Relaxed structures from a DFT study of Zr on Mo's site at the 1/2⟨111⟩ screw dislocation in Mo (Im-3m)

They can include metastable forms and reference structures, such as a clean host or a free molecule. Learned potentials proposed many of the starting structures, and made any amorphous part.

The defect in the dipole's cell (Mo692Zr), relaxed in PBEsol with the first 510 atoms held:
693
Lattice="26.8772 -24.396 1.3538 26.8772 24.396 -1.3538 0 0 8.1315" pbc="T T T"
Mo 27.551 21.079 -1.038
Mo 37.763 12.198 -0.619
Mo 18.612 9.994 -0.378
Mo 33.944 9.976 -0.445
Mo 33.944 14.419 -0.445
Mo 18.619 5.584 -0.28
Mo 22.465 7.778 -0.258
Mo 30.125 7.75 -0.296
Mo 26.304 9.98 -0.275
Mo 22.466 12.197 -0.3
Mo 30.128 12.197 -0.337
Mo 26.304 14.414 -0.275
Mo 22.464 16.616 -0.258
Mo 30.125 16.645 -0.294
Mo 30.104 3.303 -0.164
Mo 26.291 5.543 -0.197
Mo 26.291 18.851 -0.195
Mo 30.104 21.093 -0.162
Mo 18.591 1.157 -0.052
Mo 9.552 3.385 -0.087
Mo 22.445 3.35 -0.132
Mo 26.25 1.105 -0.048
Mo 26.25 23.29 -0.046
Mo 9.573 7.785 0.066
Mo 18.54 -3.298 0.217
Mo 14.756 -1.093 0.219
Mo 40.31 7.77 0.152
Mo 13.46 5.582 0.335
Mo 13.452 9.99 0.295
Mo 36.489 9.981 0.348
Mo 36.489 14.414 0.348
Mo 4.481 -1.073 0.375
Mo 50.574 -1.123 0.409
Mo 14.707 -5.544 0.492
Mo 8.275 1.167 0.533
Mo 17.328 7.789 0.514
Mo 32.672 7.75 0.537
Mo 32.672 12.197 0.495
Mo 32.671 16.646 0.538
Mo 4.43 3.369 0.609
Mo 21.183 9.991 0.593
Mo 28.854 9.975 0.601
Mo 25.027 12.197 0.622
Mo 21.183 14.403 0.593
Mo 28.854 14.42 0.602
Mo 10.887 -7.77 0.749
Mo 13.476 1.164 0.683
Mo 17.332 3.379 0.684
Mo 28.844 5.531 0.683
Mo 46.68 5.524 0.719
Mo 21.181 5.573 0.682
Mo 25.023 7.767 0.661
Mo 25.022 16.627 0.661
Mo 28.843 18.864 0.685
Mo 10.882 -3.336 0.824
Mo 28.804 1.088 0.845
Mo 24.998 3.333 0.777
Mo 8.274 5.585 0.841
Mo 24.997 21.062 0.779
Mo 24.946 -1.106 0.948
Mo 21.143 1.14 0.86
Mo 42.856 7.758 0.922
Mo 7.066 -5.528 0.996
Mo 17.288 -1.068 1.019
Mo 24.905 -18.852 1.096
Mo 24.905 -5.544 1.097
Mo 21.092 -3.304 1.065
Mo 12.16 3.405 1.129
Mo 12.16 7.783 1.13
Mo 39.037 9.986 1.128
Mo 32.578 -18.811 1.182
Mo 21.071 -16.646 1.194
Mo 28.732 -16.617 1.158
Mo 24.893 -14.415 1.175
Mo 21.069 -12.198 1.237
Mo 28.731 -12.198 1.2
Mo 24.893 -9.98 1.175
Mo 21.071 -7.75 1.196
Mo 28.732 -7.779 1.159
Mo 7.031 -1.067 1.238
Mo 17.253 -14.42 1.345
Mo 32.585 -14.402 1.279
Mo 17.252 -9.977 1.346
Mo 17.254 -5.528 1.26
Mo 35.217 7.758 1.334
Mo 16.033 9.992 1.327
Mo 35.216 12.198 1.302
Mo 35.217 16.638 1.335
Mo 13.438 -3.337 1.432
Mo 3.176 1.141 1.397
Mo 49.269 1.088 1.41
Mo 16.046 5.584 1.418
Mo 31.4 9.973 1.448
Mo 31.4 14.422 1.449
Mo 13.434 -12.198 1.52
Mo 13.433 -7.771 1.506
Mo 31.394 5.524 1.536
Mo 19.9 7.787 1.502
Mo 23.747 9.985 1.53
Mo 19.897 12.197 1.456
Mo 27.58 12.197 1.513
Mo 23.747 14.409 1.53
Mo 31.394 18.871 1.538
Mo 10.846 1.166 1.581
Mo 6.988 3.379 1.576
Mo 19.891 3.368 1.649
Mo 23.737 5.558 1.61
Mo 27.576 7.757 1.552
Mo 27.576 16.637 1.553
Mo 23.736 18.836 1.611
Mo 16.045 1.166 1.726
Mo 27.551 3.316 1.671
Mo 27.551 21.079 1.672
Mo 27.5 -23.273 1.845
Mo 9.613 -5.544 1.763
Mo 27.5 -1.123 1.845
Mo 23.697 1.122 1.766
Mo 23.645 -21.079 1.938
Mo 23.645 -3.317 1.94
Mo 19.838 -1.074 1.882
Mo 10.861 5.582 1.923
Mo 41.585 9.981 1.909
Mo 27.46 -18.837 2
Mo 27.46 -5.559 2.001
Mo 5.78 -3.297 2.04
Mo 9.564 -1.092 2.039
Mo 23.621 -16.638 2.058
Mo 31.297 -16.608 2.109
Mo 27.449 -14.409 2.081
Mo 23.616 -12.198 2.098
Mo 27.449 -9.986 2.081
Mo 23.62 -7.758 2.059
Mo 19.802 -5.525 2.075
Mo 15.989 -3.308 2.129
Mo 37.763 7.77 2.105
Mo 37.763 12.198 2.091
Mo 19.796 -14.423 2.162
Mo 31.3 -12.198 2.155
Mo 19.796 -9.974 2.163
Mo 1.927 -1.089 2.201
Mo 14.747 7.785 2.193
Mo 35.164 -14.403 2.285
Mo 15.981 -12.198 2.309
Mo 15.98 -7.759 2.277
Mo 51.823 1.105 2.303
Mo 5.729 1.157 2.31
Mo 14.768 3.384 2.347
Mo 18.612 9.994 2.332
Mo 33.944 9.976 2.265
Mo 33.944 14.419 2.266
Mo 47.969 3.303 2.419
Mo 18.619 5.584 2.431
Mo 30.125 7.75 2.415
Mo 26.304 9.98 2.436
Mo 22.466 12.197 2.411
Mo 30.128 12.197 2.373
Mo 26.304 14.414 2.436
Mo 30.125 16.645 2.417
Mo 12.16 -9.986 2.483
Mo 12.16 -5.555 2.483
Mo 12.159 -1.109 2.486
Mo 30.104 3.303 2.546
Mo 26.291 5.543 2.514
Mo 22.465 7.778 2.452
Mo 22.464 16.616 2.452
Mo 26.291 18.851 2.515
Mo 30.104 21.093 2.549
Mo 9.552 3.385 2.624
Mo 22.445 3.35 2.579
Mo 26.25 1.105 2.663
Mo 18.591 1.157 2.659
Mo 26.25 23.29 2.665
Mo 26.199 -21.062 2.832
Mo 8.331 -3.307 2.838
Mo 26.198 -3.333 2.834
Mo 22.392 -1.089 2.766
Mo 9.573 7.785 2.777
Mo 22.353 -18.865 2.926
Mo 30.016 -18.822 2.929
Mo 26.174 -16.628 2.949
Mo 26.174 -7.768 2.95
Mo 22.352 -5.531 2.928
Mo 18.54 -3.298 2.928
Mo 14.756 -1.093 2.93
Mo 40.31 7.77 2.862
Mo 22.342 -14.42 3.009
Mo 30.013 -14.404 3.018
Mo 26.17 -12.198 2.989
Mo 22.342 -9.975 3.01
Mo 30.013 -9.992 3.018
Mo 13.46 5.582 3.046
Mo 13.452 9.99 3.005
Mo 18.525 -16.647 3.072
Mo 33.869 -16.606 3.099
Mo 18.525 -12.198 3.116
Mo 18.525 -7.75 3.074
Mo 4.481 -1.073 3.086
Mo 50.574 -1.123 3.12
Mo 36.489 9.981 3.058
Mo 36.489 14.414 3.059
Mo 14.707 -5.544 3.203
Mo 8.275 1.167 3.243
Mo 17.328 7.789 3.224
Mo 32.672 7.75 3.247
Mo 32.672 12.197 3.205
Mo 32.671 16.646 3.249
Mo 37.745 -14.406 3.317
Mo 14.708 -9.982 3.263
Mo 4.43 3.369 3.32
Mo 21.183 9.991 3.303
Mo 28.854 9.975 3.312
Mo 25.027 12.197 3.332
Mo 21.183 14.403 3.303
Mo 28.854 14.42 3.313
Mo 13.476 1.164 3.394
Mo 17.332 3.379 3.394
Mo 28.844 5.531 3.393
Mo 46.68 5.524 3.429
Mo 21.181 5.573 3.393
Mo 25.023 7.767 3.371
Mo 25.022 16.627 3.372
Mo 28.844 18.864 3.396
Mo 10.887 -7.77 3.459
Mo 10.882 -3.336 3.535
Mo 24.998 3.333 3.488
Mo 24.997 21.062 3.489
Mo 21.143 1.14 3.571
Mo 28.804 1.088 3.556
Mo 8.274 5.585 3.552
Mo 42.856 7.758 3.633
Mo 28.753 -21.045 3.743
Mo 7.066 -5.528 3.707
Mo 17.288 -1.068 3.73
Mo 24.946 -1.106 3.658
Mo 24.905 -18.852 3.806
Mo 24.905 -5.544 3.808
Mo 21.092 -3.304 3.775
Mo 12.16 3.405 3.839
Mo 12.16 7.783 3.84
Mo 39.037 9.986 3.839
Mo 32.578 -18.811 3.893
Mo 21.071 -16.646 3.905
Mo 28.732 -16.617 3.869
Mo 24.893 -14.415 3.885
Mo 21.069 -12.198 3.948
Mo 28.731 -12.198 3.911
Mo 24.893 -9.98 3.886
Mo 21.071 -7.75 3.906
Mo 28.732 -7.779 3.869
Mo 7.031 -1.067 3.949
Mo 32.585 -14.402 3.989
Mo 17.254 -5.528 3.97
Mo 35.217 7.758 4.045
Mo 16.033 9.992 4.037
Mo 35.216 12.198 4.013
Mo 35.217 16.638 4.045
Mo 17.253 -14.42 4.055
Mo 17.253 -9.977 4.056
Mo 13.438 -3.337 4.143
Mo 3.176 1.141 4.108
Mo 49.269 1.088 4.12
Mo 16.046 5.584 4.129
Mo 13.434 -12.198 4.23
Mo 13.433 -7.771 4.217
Mo 31.394 5.524 4.246
Mo 19.9 7.787 4.213
Mo 23.747 9.985 4.24
Mo 31.4 9.973 4.158
Mo 19.897 12.197 4.166
Mo 27.58 12.197 4.223
Mo 23.747 14.409 4.24
Mo 31.4 14.422 4.159
Mo 31.394 18.871 4.248
Mo 10.846 1.166 4.292
Mo 6.988 3.379 4.286
Mo 23.737 5.558 4.321
Mo 27.576 7.757 4.262
Mo 27.576 16.637 4.264
Mo 23.736 18.836 4.321
Mo 16.045 1.166 4.437
Mo 27.551 3.316 4.381
Mo 19.891 3.368 4.359
Mo 27.551 21.079 4.383
Mo 9.613 -5.544 4.473
Mo 23.697 1.122 4.476
Mo 27.5 -23.273 4.556
Mo 23.645 -21.079 4.649
Mo 19.838 -1.074 4.593
Mo 27.5 -1.123 4.556
Mo 10.861 5.582 4.634
Mo 41.585 9.981 4.619
Mo 27.46 -18.837 4.71
Mo 27.46 -5.559 4.711
Mo 23.645 -3.317 4.651
Mo 9.564 -1.092 4.749
Mo 23.621 -16.638 4.768
Mo 31.297 -16.608 4.82
Mo 27.449 -14.409 4.792
Mo 23.616 -12.198 4.809
Mo 27.449 -9.986 4.792
Mo 23.62 -7.758 4.77
Mo 19.802 -5.525 4.785
Mo 5.78 -3.298 4.751
Mo 15.989 -3.308 4.839
Mo 37.763 7.77 4.815
Mo 37.763 12.198 4.802
Mo 19.796 -14.423 4.873
Mo 31.3 -12.198 4.865
Mo 19.796 -9.974 4.874
Mo 1.927 -1.089 4.911
Mo 14.747 7.785 4.903
Mo 35.164 -14.403 4.996
Mo 15.981 -12.198 5.019
Mo 15.98 -7.759 4.987
Mo 51.823 1.105 5.013
Mo 5.729 1.157 5.021
Mo 18.612 9.994 5.043
Mo 33.944 9.976 4.976
Mo 33.944 14.419 4.976
Mo 47.969 3.303 5.129
Mo 14.768 3.384 5.058
Mo 18.619 5.584 5.141
Mo 30.125 7.75 5.125
Mo 26.304 9.98 5.146
Mo 22.466 12.197 5.121
Mo 30.128 12.197 5.084
Mo 26.304 14.414 5.146
Mo 30.125 16.645 5.127
Mo 12.16 -9.986 5.193
Mo 12.16 -5.555 5.193
Mo 12.159 -1.109 5.196
Mo 26.291 5.543 5.224
Mo 22.465 7.778 5.163
Mo 22.464 16.616 5.163
Mo 26.291 18.851 5.226
Mo 30.104 3.303 5.257
Mo 9.552 3.385 5.334
Mo 22.445 3.35 5.289
Mo 30.104 21.093 5.259
Mo 26.25 1.105 5.373
Mo 18.591 1.157 5.369
Mo 26.25 23.29 5.375
Mo 26.199 -21.062 5.543
Mo 8.331 -3.307 5.549
Mo 26.198 -3.333 5.544
Mo 22.392 -1.089 5.476
Mo 9.573 7.785 5.487
Mo 22.353 -18.865 5.636
Mo 30.016 -18.822 5.64
Mo 22.352 -5.531 5.639
Mo 18.54 -3.298 5.638
Mo 14.756 -1.093 5.64
Mo 40.31 7.77 5.573
Mo 26.174 -16.628 5.66
Mo 22.342 -14.42 5.719
Mo 30.013 -14.404 5.729
Mo 26.17 -12.198 5.7
Mo 22.342 -9.975 5.72
Mo 30.013 -9.992 5.729
Mo 26.174 -7.768 5.661
Mo 13.452 9.99 5.716
Mo 18.525 -16.647 5.783
Mo 33.869 -16.606 5.809
Mo 18.525 -12.198 5.827
Mo 18.525 -7.75 5.785
Mo 4.481 -1.073 5.796
Mo 50.574 -1.123 5.83
Mo 13.46 5.582 5.756
Mo 36.489 9.981 5.769
Mo 36.489 14.414 5.769
Mo 14.707 -5.544 5.913
Mo 17.328 7.789 5.935
Mo 32.672 12.197 5.916
Mo 37.745 -14.406 6.027
Mo 14.708 -9.982 5.973
Mo 8.275 1.167 5.954
Mo 4.43 3.369 6.03
Mo 32.672 7.75 5.958
Mo 21.183 9.991 6.014
Mo 28.854 9.975 6.022
Mo 25.027 12.197 6.043
Mo 21.183 14.403 6.014
Mo 28.854 14.42 6.024
Mo 32.671 16.646 5.96
Mo 13.476 1.164 6.105
Mo 17.332 3.379 6.105
Mo 28.844 5.531 6.104
Mo 46.68 5.524 6.14
Mo 21.181 5.573 6.103
Mo 25.023 7.767 6.082
Mo 25.022 16.627 6.083
Mo 28.844 18.864 6.107
Mo 10.887 -7.77 6.17
Mo 10.882 -3.336 6.245
Mo 24.998 3.333 6.198
Mo 24.997 21.062 6.2
Mo 21.143 1.14 6.281
Mo 28.804 1.088 6.266
Mo 8.274 5.585 6.262
Mo 42.856 7.758 6.343
Mo 7.066 -5.528 6.417
Mo 17.288 -1.068 6.44
Mo 24.946 -1.106 6.369
Mo 28.753 -21.045 6.454
Mo 24.905 -18.852 6.517
Mo 24.905 -5.544 6.518
Mo 21.092 -3.304 6.486
Mo 39.037 9.986 6.549
Mo 32.578 -18.811 6.603
Mo 21.071 -16.646 6.615
Mo 28.732 -16.617 6.579
Mo 24.893 -14.415 6.596
Mo 28.731 -12.198 6.621
Mo 24.893 -9.98 6.596
Mo 21.071 -7.75 6.617
Mo 28.732 -7.779 6.58
Mo 12.16 3.405 6.55
Mo 12.16 7.783 6.551
Mo 32.585 -14.402 6.7
Mo 21.069 -12.198 6.658
Mo 17.254 -5.528 6.681
Mo 7.031 -1.067 6.659
Mo 16.033 9.992 6.748
Mo 35.216 12.198 6.724
Mo 17.253 -14.42 6.766
Mo 17.253 -9.977 6.767
Mo 3.176 1.141 6.819
Mo 49.269 1.088 6.83
Mo 16.046 5.584 6.839
Mo 35.217 7.758 6.756
Mo 35.217 16.638 6.756
Mo 13.434 -12.198 6.941
Mo 13.433 -7.771 6.927
Mo 13.438 -3.337 6.854
Mo 19.9 7.787 6.924
Mo 31.4 9.973 6.869
Mo 19.897 12.197 6.877
Mo 27.58 12.197 6.934
Mo 31.4 14.422 6.87
Mo 10.846 1.166 7.003
Mo 6.988 3.379 6.997
Mo 31.394 5.524 6.957
Mo 23.737 5.558 7.032
Mo 27.576 7.757 6.973
Mo 23.747 9.985 6.951
Mo 23.747 14.409 6.951
Mo 27.576 16.637 6.974
Mo 23.736 18.836 7.032
Mo 31.394 18.871 6.959
Mo 16.045 1.166 7.148
Mo 27.551 3.316 7.092
Mo 19.891 3.368 7.07
Mo 9.613 -5.544 7.184
Mo 23.697 1.122 7.187
Mo 27.5 -23.273 7.266
Mo 19.838 -1.074 7.304
Mo 27.5 -1.123 7.266
Mo 10.861 5.582 7.345
Mo 41.585 9.981 7.329
Mo 23.645 -21.079 7.359
Mo 27.46 -18.837 7.421
Mo 27.46 -5.559 7.421
Mo 23.645 -3.317 7.361
Mo 23.621 -16.638 7.479
Mo 31.297 -16.608 7.53
Mo 27.449 -14.409 7.502
Mo 23.616 -12.198 7.519
Mo 27.449 -9.986 7.502
Mo 23.62 -7.758 7.48
Mo 19.802 -5.525 7.496
Mo 5.78 -3.297 7.462
Mo 15.989 -3.308 7.55
Mo 9.564 -1.092 7.46
Mo 37.763 7.77 7.526
Mo 19.796 -14.423 7.583
Mo 31.3 -12.198 7.575
Mo 19.796 -9.974 7.584
Mo 1.927 -1.089 7.622
Mo 14.747 7.785 7.614
Mo 35.164 -14.403 7.705
Mo 15.981 -12.198 7.729
Mo 15.98 -7.759 7.698
Mo 51.823 1.105 7.724
Mo 5.729 1.157 7.732
Mo 47.969 3.303 7.84
Mo 14.768 3.384 7.769
Mo 12.16 -9.986 7.904
Mo 12.16 -5.555 7.904
Mo 12.159 -1.109 7.907
Mo 22.392 -1.089 8.187
Mo 26.199 -21.062 8.253
Mo 22.353 -18.865 8.346
Mo 22.352 -5.531 8.349
Mo 8.33 -3.307 8.26
Mo 26.198 -3.333 8.254
Mo 30.016 -18.822 8.35
Mo 26.174 -16.628 8.37
Mo 22.342 -14.42 8.429
Mo 30.013 -14.404 8.439
Mo 26.17 -12.198 8.41
Mo 22.342 -9.975 8.43
Mo 30.013 -9.992 8.439
Mo 26.174 -7.768 8.371
Mo 18.525 -16.647 8.493
Mo 33.869 -16.606 8.519
Mo 18.525 -12.198 8.537
Mo 18.525 -7.75 8.495
Mo 37.745 -14.406 8.737
Mo 14.708 -9.982 8.684
Mo 28.753 -21.045 9.164
Mo 14.742 12.195 -0.549
Mo 18.613 14.399 -0.377
Mo 44.133 5.53 -0.095
Mo 40.318 3.344 0.077
Mo 33.848 -3.381 0.217
Mo 37.66 -1.064 0.181
Mo 46.769 -3.37 0.294
Mo 42.936 -1.162 0.375
Mo 36.49 5.546 0.407
Mo 46.719 1.074 0.527
Mo 17.322 12.196 0.468
Mo 37.744 -9.993 0.604
Mo 37.721 -5.617 0.577
Mo 36.432 1.11 0.675
Mo 32.653 3.3 0.682
Mo 21.183 18.82 0.683
Mo 41.631 -7.794 0.842
Mo 42.869 3.311 0.775
Mo 28.75 -3.35 1.031
Mo 41.683 -3.383 1.014
Mo 32.599 -1.156 0.951
Mo 45.5 -5.588 1.075
Mo 39.054 1.127 1.129
Mo 39.037 5.557 1.13
Mo 32.571 -5.587 1.177
Mo 49.324 -3.351 1.222
Mo 32.583 -9.997 1.276
Mo 36.407 -3.386 1.257
Mo 45.472 -1.158 1.305
Mo 16.036 14.398 1.329
Mo 36.455 -12.2 1.448
Mo 36.447 -7.786 1.408
Mo 35.2 3.317 1.484
Mo 19.902 16.606 1.504
Mo 40.33 -9.995 1.649
Mo 41.64 1.097 1.579
Mo 45.419 3.299 1.572
Mo 40.35 -5.593 1.701
Mo 31.356 1.074 1.728
Mo 41.584 5.547 1.85
Mo 44.209 -7.795 1.87
Mo 35.138 -1.168 1.884
Mo 31.3 -3.369 1.962
Mo 44.21 -3.384 2.038
Mo 31.294 -7.789 2.108
Mo 40.353 -1.168 2.056
Mo 35.135 -5.59 2.189
Mo 48.022 -1.142 2.214
Mo 37.757 3.338 2.179
Mo 14.742 12.194 2.161
Mo 35.159 -9.999 2.282
Mo 33.943 5.528 2.35
Mo 18.614 14.398 2.333
Mo 44.169 1.069 2.376
Mo 39.037 -12.2 2.483
Mo 39.041 -7.793 2.485
Mo 39.056 -3.425 2.549
Mo 33.906 1.071 2.587
Mo 44.131 5.529 2.616
Mo 30.051 -1.14 2.75
Mo 42.936 -5.597 2.782
Mo 40.317 3.338 2.789
Mo 30.013 -5.575 2.927
Mo 33.854 -3.381 2.925
Mo 37.718 -1.163 2.898
Mo 46.773 -3.37 3.003
Mo 33.875 -12.199 3.142
Mo 33.865 -7.795 3.09
Mo 42.926 -1.162 3.088
Mo 36.49 5.546 3.118
Mo 46.717 1.074 3.237
Mo 17.322 12.196 3.179
Mo 37.743 -9.993 3.312
Mo 37.727 -5.6 3.268
Mo 36.442 1.091 3.384
Mo 32.653 3.299 3.393
Mo 21.184 18.82 3.394
Mo 42.868 3.309 3.484
Mo 41.63 -7.793 3.552
Mo 28.749 -3.35 3.742
Mo 41.665 -3.387 3.714
Mo 32.601 -1.158 3.662
Mo 45.5 -5.587 3.784
Mo 39.037 1.104 3.836
Mo 39.036 5.556 3.839
Mo 32.573 -5.587 3.889
Mo 49.324 -3.351 3.933
Mo 32.582 -9.997 3.988
Mo 36.408 -3.386 3.957
Mo 45.473 -1.158 4.012
Mo 16.037 14.396 4.038
Mo 36.444 -7.792 4.122
Mo 36.455 -12.201 4.16
Mo 35.206 3.309 4.192
Mo 19.902 16.606 4.213
Mo 41.633 1.089 4.289
Mo 45.42 3.299 4.281
Mo 40.331 -9.993 4.362
Mo 40.346 -5.6 4.405
Mo 31.357 1.074 4.437
Mo 44.208 -7.796 4.583
Mo 35.148 -1.16 4.585
Mo 41.583 5.546 4.559
Mo 31.3 -3.37 4.671
Mo 44.22 -3.381 4.749
Mo 31.295 -7.789 4.817
Mo 40.355 -1.165 4.772
Mo 35.137 -5.596 4.891
Mo 48.024 -1.141 4.925
Mo 37.758 3.338 4.887
Mo 14.742 12.195 4.873
Mo 35.161 -9.998 4.992
Mo 18.613 14.399 5.045
Mo 39.018 -3.425 5.124
Mo 44.168 1.071 5.088
Mo 33.943 5.528 5.06
Mo 39.037 -12.2 5.193
Mo 39.033 -7.793 5.188
Mo 33.905 1.07 5.298
Mo 44.131 5.528 5.326
Mo 42.938 -5.591 5.484
Mo 30.052 -1.141 5.461
Mo 40.317 3.337 5.497
Mo 30.014 -5.575 5.638
Mo 33.863 -3.383 5.635
Mo 37.72 -1.167 5.614
Mo 46.773 -3.37 5.713
Mo 33.864 -7.795 5.803
Mo 42.937 -1.169 5.79
Mo 36.489 5.547 5.827
Mo 33.875 -12.199 5.853
Mo 46.717 1.074 5.947
Mo 17.323 12.194 5.89
Mo 37.744 -9.995 6.025
Mo 37.723 -5.593 5.972
Mo 36.434 1.098 6.095
Mo 32.655 3.299 6.103
Mo 21.183 18.82 6.104
Mo 42.874 3.317 6.192
Mo 41.627 -7.786 6.265
Mo 41.667 -3.386 6.415
Mo 32.602 -1.158 6.369
Mo 45.502 -5.588 6.496
Mo 28.749 -3.35 6.453
Mo 39.02 1.128 6.544
Mo 39.036 5.557 6.548
Mo 32.573 -5.587 6.598
Mo 49.322 -3.351 6.644
Mo 32.583 -9.996 6.698
Mo 36.39 -3.382 6.658
Mo 45.475 -1.157 6.723
Mo 16.034 14.401 6.749
Mo 36.442 -7.793 6.831
Mo 36.455 -12.2 6.87
Mo 35.204 3.312 6.901
Mo 19.903 16.605 6.924
Mo 41.643 1.11 6.999
Mo 45.421 3.299 6.993
Mo 40.33 -9.993 7.071
Mo 40.352 -5.617 7.096
Mo 31.355 1.074 7.147
Mo 44.209 -7.793 7.291
Mo 35.138 -1.161 7.298
Mo 41.584 5.545 7.27
Mo 31.304 -3.369 7.381
Mo 31.294 -7.79 7.528
Mo 44.225 -3.381 7.456
Mo 40.413 -1.065 7.49
Mo 35.139 -5.589 7.605
Mo 48.023 -1.141 7.636
Mo 37.756 3.345 7.599
Mo 35.162 -9.995 7.703
Mo 44.173 1.07 7.797
Mo 33.941 5.53 7.771
Mo 39.037 -12.2 7.903
Mo 39.037 -7.793 7.902
Zr 39.037 -3.35 7.902
Mo 33.901 1.07 8.009
Mo 42.934 -5.59 8.198
Mo 30.051 -1.14 8.171
Mo 30.013 -5.574 8.348
Mo 33.864 -7.793 8.514
Mo 33.874 -12.201 8.563
